Relaxed surfaces of Na6GaAs3 (P21/c)

Miller indices refer to the conventional cell with roughly a = 10.8 Å, b = 6.8 Å, c = 13.7 Å, beta = 108.4°. A slab's termination, or an adsorbate's site, needn't be the most stable one. Unless it was free, the lattice is the bulk crystal's, which may come from another functional.

A (10-1) slab (24 As, 8 Ga and 48 Na atoms), relaxed in r2SCAN+rVV10:
80
Lattice="6.7515 0 0 0 14.0869 0 0 0 32.3159" pbc="T T F"
Na 6.442 3.476 7.299
Na 6.654 8.394 7.315
Na 3.228 3.042 7.563
As 4.623 10.283 7.616
Na 3.289 12.924 7.758
As 4.718 5.951 7.903
Na 6.431 12.601 7.855
As 5.222 1.062 8.037
Na 1.788 5.871 7.984
Ga 3.786 8.198 8.417
As 1.391 3.347 9.857
As 1.748 8.223 9.852
Ga 0.014 1.085 10.002
Na 5.065 3.477 9.996
Na 6.446 10.393 10.012
Na 3.245 10.796 10.027
Na 3.226 1.011 10.201
Na 6.401 6.154 10.21
As 1.266 12.985 10.363
Na 3.036 5.729 10.647
Na 3.63 8.291 12.174
As 5.452 1.1 12.261
Na 3.495 13.072 12.445
Na 0.264 7.961 12.484
Na 0.296 3.623 12.588
Ga 6.682 12.983 12.602
Na 1.622 10.612 12.692
As 5.336 10.73 12.71
Na 3.569 3.325 12.816
As 4.954 5.824 12.867
As 1.56 13.041 14.634
Na 3.597 1.097 14.841
Na 0.047 1.425 14.774
As 1.97 8.126 14.834
Na 5.035 8.257 14.845
Ga 3.315 5.881 14.886
Na 0.134 5.782 15.038
Na 3.635 10.894 15.047
As 2.07 3.673 15.231
Na 0.239 10.584 15.339
Na 6.512 13.044 16.977
As 4.681 5.867 17.085
Na 6.617 3.759 17.278
Na 3.116 12.733 17.269
Ga 3.436 3.66 17.43
Na 1.716 1.283 17.471
As 4.781 1.414 17.482
Na 6.704 8.115 17.542
Na 3.154 8.444 17.475
As 5.191 10.586 17.682
As 1.798 3.716 19.449
Na 3.183 6.215 19.5
As 1.415 12.897 19.606
Na 5.129 13.015 19.624
Na 6.455 5.918 19.728
Ga 0.069 10.644 19.714
Na 6.487 1.579 19.832
Na 3.256 10.555 19.871
Na 3.122 1.249 20.142
As 1.3 8.44 20.055
Na 3.716 3.811 21.669
As 5.486 10.643 21.953
Na 0.351 3.387 22.106
Na 3.525 8.529 22.115
Na 1.687 6.063 22.32
Ga 6.738 8.455 22.314
Na 3.507 12.831 22.289
Na 0.306 13.234 22.304
As 5.003 1.317 22.464
As 5.361 6.194 22.459
Ga 2.965 1.342 23.899
Na 4.964 3.669 24.331
As 1.53 8.479 24.279
As 2.033 3.59 24.413
Na 0.321 11.026 24.461
Na 3.463 10.703 24.558
As 2.128 13.344 24.699
Na 3.524 6.499 24.753
Na 0.098 1.147 25.001
Na 0.31 6.064 25.017

A (100) slab (24 As, 8 Ga and 48 Na atoms), relaxed in r2SCAN+rVV10 with the first 44 atoms held:
80
Lattice="6.7515 0 0 0 13.5306 0 0 0 34.5669" pbc="T T F"
As 5.44 1.42 12.154
As 4.687 8.185 12.154
As 2.064 5.346 12.424
As 1.311 12.111 12.424
Na 0.031 3.431 13.715
Na 3.345 10.197 13.715
Na 3.514 0.073 13.803
Na 6.614 6.838 13.803
Na 3.591 3.264 13.921
Na 6.536 10.03 13.921
Ga 6.692 0.131 13.972
Ga 3.435 6.897 13.972
As 1.567 1.605 15.354
As 1.808 8.37 15.354
As 4.787 5.332 15.6
As 5.341 12.097 15.6
Na 1.717 5.239 15.672
Na 1.659 12.004 15.672
Na 6.517 3.263 17.012
Na 3.61 10.028 17.012
Na 3.628 0.351 17.168
Na 6.499 7.116 17.168
Na 3.123 3.247 17.399
Na 0.252 10.013 17.399
Na 0.235 0.335 17.555
Na 3.141 7.101 17.555
Na 5.093 5.124 18.895
Na 5.034 11.89 18.895
As 1.411 5.031 18.967
As 1.965 11.797 18.967
As 5.184 1.993 19.213
As 4.943 8.758 19.213
Na 3.16 0.334 20.646
Ga 0.059 3.466 20.595
Na 0.216 7.099 20.646
Ga 3.316 10.232 20.595
Na 3.238 3.525 20.763
Na 0.138 10.29 20.763
Na 6.721 0.167 20.852
Na 3.407 6.932 20.852
As 5.44 5.018 22.143
As 4.687 11.783 22.143
As 1.311 2.178 22.413
As 2.064 8.944 22.413
Na 3.105 3.32 7.741
Na 0.271 10.086 7.741
Na 6.041 0.848 7.798
Na 4.086 7.613 7.798
Na 0.542 5.918 7.927
Na 2.834 12.683 7.927
As 1.633 1.421 9.137
As 4.736 5.195 9.075
As 1.743 8.186 9.137
As 5.392 11.96 9.075
Na 0.001 3.381 10.445
Na 3.375 10.146 10.445
Ga 3.269 6.684 10.632
Ga 0.106 13.449 10.632
Na 3.395 3.252 10.843
Na 6.662 6.67 10.794
Na 6.733 10.017 10.843
Na 3.466 13.436 10.794
Na 3.357 0.346 23.724
Na 0.019 7.111 23.724
Na 3.286 3.693 23.773
Na 0.09 10.458 23.773
Ga 6.645 3.679 23.935
Ga 3.482 10.444 23.935
Na 6.75 0.217 24.122
Na 3.377 6.983 24.122
As 5.119 2.177 25.43
As 5.009 8.942 25.43
As 1.36 5.168 25.492
As 2.016 11.933 25.492
Na 3.918 4.445 26.64
Na 6.209 11.211 26.64
Na 3.647 0.278 26.826
Na 0.71 2.75 26.769
Na 6.481 7.043 26.826
Na 2.665 9.516 26.769

A (010) slab (24 As, 8 Ga and 48 Na atoms), relaxed in r2SCAN+rVV10 with the first 28 atoms held:
80
Lattice="10.6174 0 0 -4.5852 12.73 0 0 0 28.2613" pbc="T T F"
As -0.354 1.381 12.066
As 3.403 10.259 12.166
As -1.158 12.259 12.322
Na 2.666 2.583 12.414
Na 0.373 8.948 12.472
As 1.135 5.894 12.563
As 5.696 3.894 12.72
As -2.647 7.746 12.819
Na 7.975 2.518 13.915
Na 2.775 7.834 13.896
Na 1.323 11.406 13.878
Na 4.583 12.285 13.993
Na 0.212 3.62 14.1
Ga 6.696 5.918 14.071
Ga -0.664 6.812 14.19
Na 5.82 9.11 14.161
Na 1.45 0.445 14.268
Na -1.943 10.212 14.346
Na 4.709 1.324 14.383
Na 3.257 4.896 14.365
As 8.679 4.984 15.442
As 0.337 8.836 15.542
As 4.897 6.836 15.698
Na 5.659 3.782 15.789
Na 3.366 10.147 15.848
As 7.19 0.471 15.939
As 2.629 2.471 16.096
As 6.386 11.349 16.195
Na 6.801 5.5 7.478
Na 2.321 4.945 7.813
Na 5.268 1.939 7.975
Na 7.069 8.821 8.143
As -1.063 4.872 8.206
Ga -0.6 7.093 8.169
Na 3.758 10.469 8.253
Na -1.598 12.019 8.346
Na -0.366 1.303 8.373
As 4.693 6.944 8.702
As -0.305 9.207 8.891
As 7.405 0.479 9.101
As 2.667 2.208 9.265
As 6.394 11.364 9.442
Na 2.315 7.853 10.205
Na 0.524 3.777 10.499
Na 1.201 11.295 10.463
Na 8.005 2.817 10.665
Na 3.769 4.886 10.675
Ga 1.61 0.397 10.776
Na 5.414 8.885 10.845
Ga 4.376 12.218 10.803
Na 6.529 5.983 10.864
Na -1.025 6.47 10.918
Na 5.127 1.507 10.969
Na -2.263 9.987 11.013
Na 8.296 2.743 17.248
Na 7.057 6.26 17.344
Na 0.905 11.223 17.292
Na 0.618 3.845 17.417
Na -0.497 6.747 17.398
Ga 1.656 0.512 17.459
Ga 4.422 12.333 17.486
Na 2.263 7.844 17.586
Na -1.973 9.913 17.597
Na 4.831 1.435 17.799
Na 5.508 8.953 17.762
Na 3.717 4.877 18.056
As -0.362 1.366 18.819
As 3.365 10.522 18.996
As -1.373 12.251 19.161
As 6.337 3.523 19.37
As 1.339 5.786 19.559
Na 7.63 0.711 19.915
Na 6.398 11.427 19.889
Na 2.275 2.261 20.008
Na -1.037 3.909 20.118
Ga 6.632 5.637 20.092
As 7.095 7.858 20.056
Na 0.765 10.791 20.286
Na 3.711 7.785 20.449
Na -0.768 7.23 20.784

A (111) slab (36 As, 12 Ga and 72 Na atoms), relaxed in r2SCAN+rVV10 with the first 48 atoms held:
120
Lattice="12.5822 0 0 -0.2464 15.1195 0 0 0 29.2339" pbc="T T F"
Na 8.057 7.683 11.702
Na 4.033 6.31 11.9
As 5.674 0.971 12.228
As 10.531 2.103 12.209
Na 12.28 4.52 12.23
Na 3.679 13.673 12.207
Na 11.925 11.883 12.537
Na 7.902 10.51 12.736
Na 2.985 9.114 13.016
Na 7.773 2.737 13.069
As 9.36 13.158 13.099
As 0.756 14.451 13.1
Na 2.961 1.429 13.211
Na 9.319 5.402 13.198
As 4.961 11.31 13.343
Na 4.982 3.721 13.596
Ga 11.117 7.682 13.598
Ga 11.176 0.068 13.682
Na 6.686 13.946 13.995
Na 2.007 4.537 14.246
As 0.282 9.422 14.271
Na 1.851 12.069 14.29
Na 6.539 6.157 14.353
As 8.726 8.235 14.436
As 3.61 6.884 14.798
Na 10.485 3.05 14.944
Na 5.797 8.963 14.881
As 12.054 5.697 14.963
Na 10.329 10.582 14.988
Na 5.65 1.173 15.239
Ga 1.219 7.437 15.636
Na 7.353 11.398 15.637
Ga 1.159 15.051 15.552
As 7.375 3.809 15.891
Na 3.017 9.717 16.036
Na 9.375 13.691 16.023
As 11.58 0.669 16.134
As 2.976 1.961 16.135
Na 9.35 6.005 16.218
Na 4.563 12.383 16.165
Na 4.434 4.609 16.498
Na 0.41 3.236 16.697
Na 8.657 1.446 17.027
Na 0.056 10.6 17.004
As 1.805 13.017 17.025
As 6.662 14.148 17.006
Na 8.303 8.81 17.333
Na 4.279 7.436 17.532
Na 10.237 1.166 6.426
Na 7.411 1.656 7.338
As 9.49 3.733 7.516
Na 12.298 3.562 7.577
Na 3.065 14.942 7.604
Na 11.367 13.593 7.879
Na 6.781 12.051 7.969
Na 0.82 8.985 8.089
As 0.781 0.995 8.347
As 4.761 2.459 8.352
Na 6.821 4.511 8.435
Na 9.988 6.32 8.397
As 8.471 14.397 8.371
Ga 2.53 2.419 9.2
Na 10.509 1.443 9.353
Na 5.694 7.745 9.41
Na 5.884 0.052 9.507
As -0.184 11.309 9.465
As 3.987 12.58 9.46
Ga 2.214 11.025 9.643
Na 10.096 9.437 9.894
As 7.267 10.025 9.989
As 3.082 8.779 10.124
Na 1.339 6.202 10.214
Na 9.672 12.563 10.234
Na 1.179 13.865 10.21
Na 9.324 4.088 10.413
Ga 5.154 3.013 10.788
Ga 5.008 10.565 10.878
As 11.023 6.904 11.093
Na 6.768 12.839 11.124
Na 0.494 1.544 11.307
As 2.577 3.735 11.279
Na 8.6 0.264 11.363
As 6.596 5.063 11.358
Na 0.358 9.046 11.39
Na 11.978 6.073 17.844
As 5.74 10.056 17.876
Na 11.842 13.576 17.927
Na 3.736 14.856 17.871
As 9.759 11.385 17.955
Na 5.568 2.28 18.11
As 1.313 8.216 18.141
Ga 7.328 4.554 18.356
Ga 7.182 12.106 18.446
Na 3.012 11.032 18.821
Na 11.157 1.255 19.023
Na 2.664 2.556 19
Na 10.997 8.917 19.02
As 9.254 6.341 19.11
As 5.069 5.095 19.245
Na 2.24 5.682 19.34
Ga 10.122 4.095 19.591
Na 6.452 15.067 19.727
As 8.349 2.539 19.774
As -0.062 3.811 19.769
Na 6.642 7.375 19.824
Na 1.827 13.676 19.881
Ga 9.806 12.701 20.034
Na 2.347 8.799 20.837
Na 5.514 10.608 20.799
As 3.865 0.723 20.863
As 7.575 12.66 20.882
As 11.554 14.124 20.887
Na 11.516 6.135 21.145
Na 5.555 3.068 21.265
Na 0.969 1.526 21.355
Na 9.27 0.178 21.629
As 2.845 11.386 21.718
Na 0.038 11.558 21.657
Na 4.925 13.463 21.896
Na 2.099 13.954 22.807
